Relaxed crystal structures

Li6CuAl2 (R-3m), relaxed in r2SCAN:
{"group": "R-3m", "cell": {"a": 7.849, "c": 7.723}, "sites": [["Li", "18f", 0.333, 0, 0], ["Cu", "3b", 0, 0, 0.5], ["Al", "6c", 0, 0, 0.1759]]}

MgAg6Al2 (Immm), relaxed in r2SCAN:
{"group": "Immm", "cell": {"a": 9.449, "b": 3.447, "c": 9.241}, "sites": [["Mg", "2a", 0, 0, 0], ["Al", "4e", 0.3347, 0, 0], ["Ag", "4i", 0, 0, 0.3405], ["Ag", "8m", 0.3281, 0, 0.3402]]}

CoAg6Al2 (I4/mmm), relaxed in r2SCAN:
{"group": "I4/mmm", "cell": {"a": 2.906, "c": 33.405}, "sites": [["Co", "2a", 0, 0, 0], ["Al", "4e", 0, 0, 0.4594], ["Ag", "4e", 0, 0, 0.0959], ["Ag", "4e", 0, 0, 0.3419], ["Ag", "4e", 0, 0, 0.2193]]}

NiAg6Al2 (I4/mmm), relaxed in r2SCAN:
{"group": "I4/mmm", "cell": {"a": 2.901, "c": 33.687}, "sites": [["Ni", "2a", 0, 0, 0], ["Al", "4e", 0, 0, 0.4585], ["Ag", "4e", 0, 0, 0.0967], ["Ag", "4e", 0, 0, 0.3413], ["Ag", "4e", 0, 0, 0.2194]]}

TiAg6Al2 (I4/mmm), relaxed in r2SCAN:
{"group": "I4/mmm", "cell": {"a": 2.901, "c": 35.794}, "sites": [["Ti", "2a", 0, 0, 0], ["Al", "4e", 0, 0, 0.4466], ["Ag", "4e", 0, 0, 0.1055], ["Ag", "4e", 0, 0, 0.3361], ["Ag", "4e", 0, 0, 0.2212]]}

MgAg6Al2 (P-3m1), relaxed in r2SCAN:
{"group": "P-3m1", "cell": {"a": 2.935, "c": 20.611}, "sites": [["Mg", "1a", 0, 0, 0], ["Ag", "2d", "1/3", "2/3", 0.1145], ["Al", "2d", "1/3", "2/3", 0.778], ["Ag", "2c", 0, 0, 0.3276], ["Ag", "2d", "1/3", "2/3", 0.4427]]}

Ag7Al2 (P-3m1), relaxed in r2SCAN:
{"group": "P-3m1", "cell": {"a": 2.912, "c": 20.685}, "sites": [["Ag", "1a", 0, 0, 0], ["Ag", "2d", "1/3", "2/3", 0.1153], ["Al", "2d", "1/3", "2/3", 0.7786], ["Ag", "2c", 0, 0, 0.3275], ["Ag", "2d", "1/3", "2/3", 0.4426]]}

TaAg6Al2 (I4/mmm), relaxed in r2SCAN:
{"group": "I4/mmm", "cell": {"a": 2.871, "c": 36.706}, "sites": [["Ta", "2a", 0, 0, 0], ["Al", "4e", 0, 0, 0.4451], ["Ag", "4e", 0, 0, 0.1071], ["Ag", "4e", 0, 0, 0.3349], ["Ag", "4e", 0, 0, 0.2215]]}

VAg6Al2 (I4/mmm), relaxed in r2SCAN:
{"group": "I4/mmm", "cell": {"a": 2.834, "c": 36.628}, "sites": [["V", "2a", 0, 0, 0], ["Al", "4e", 0, 0, 0.4496], ["Ag", "4e", 0, 0, 0.1041], ["Ag", "4e", 0, 0, 0.3367], ["Ag", "4e", 0, 0, 0.221]]}

ReAg6Al2 (I4/mmm), relaxed in PBEsol:
{"group": "I4/mmm", "cell": {"a": 3.012, "c": 31.59}, "sites": [["Re", "2a", 0, 0, 0], ["Al", "4e", 0, 0, 0.4534], ["Ag", "4e", 0, 0, 0.1009], ["Ag", "4e", 0, 0, 0.3388], ["Ag", "4e", 0, 0, 0.2205]]}

ZrAg6Al2 (I4/mmm), relaxed in PBEsol:
{"group": "I4/mmm", "cell": {"a": 2.955, "c": 34.891}, "sites": [["Zr", "2a", 0, 0, 0], ["Al", "4e", 0, 0, 0.44], ["Ag", "4e", 0, 0, 0.1102], ["Ag", "4e", 0, 0, 0.3332], ["Ag", "4e", 0, 0, 0.2222]]}

FeAg6Al2 (I4/mmm), relaxed in r2SCAN:
{"group": "I4/mmm", "cell": {"a": 2.926, "c": 33.167}, "sites": [["Fe", "2a", 0, 0, 0], ["Al", "4e", 0, 0, 0.4592], ["Ag", "4e", 0, 0, 0.096], ["Ag", "4e", 0, 0, 0.3418], ["Ag", "4e", 0, 0, 0.2194]]}

TaCd6Al2 (I4/mmm), relaxed in r2SCAN:
{"group": "I4/mmm", "cell": {"a": 2.972, "c": 40.232}, "sites": [["Ta", "2a", 0, 0, 0], ["Al", "4e", 0, 0, 0.452], ["Cd", "4e", 0, 0, 0.1025], ["Cd", "4e", 0, 0, 0.3381], ["Cd", "4e", 0, 0, 0.2207]]}

TaAg6Al2 (P4/nmm), relaxed in r2SCAN:
{"group": "P4/nmm", "origin": 2, "cell": {"a": 2.877, "c": 36.708}, "sites": [["Al", "2c", 0.25, 0.25, 0.0267], ["Ta", "2c", 0.25, 0.25, 0.9193], ["Al", "2c", 0.25, 0.25, 0.1356], ["Ag", "2c", 0.25, 0.25, 0.8124], ["Ag", "2c", 0.25, 0.25, 0.2454], ["Ag", "2c", 0.25, 0.25, 0.6983], ["Ag", "2c", 0.25, 0.25, 0.3584], ["Ag", "2c", 0.25, 0.25, 0.585], ["Ag", "2c", 0.25, 0.25, 0.4717]]}
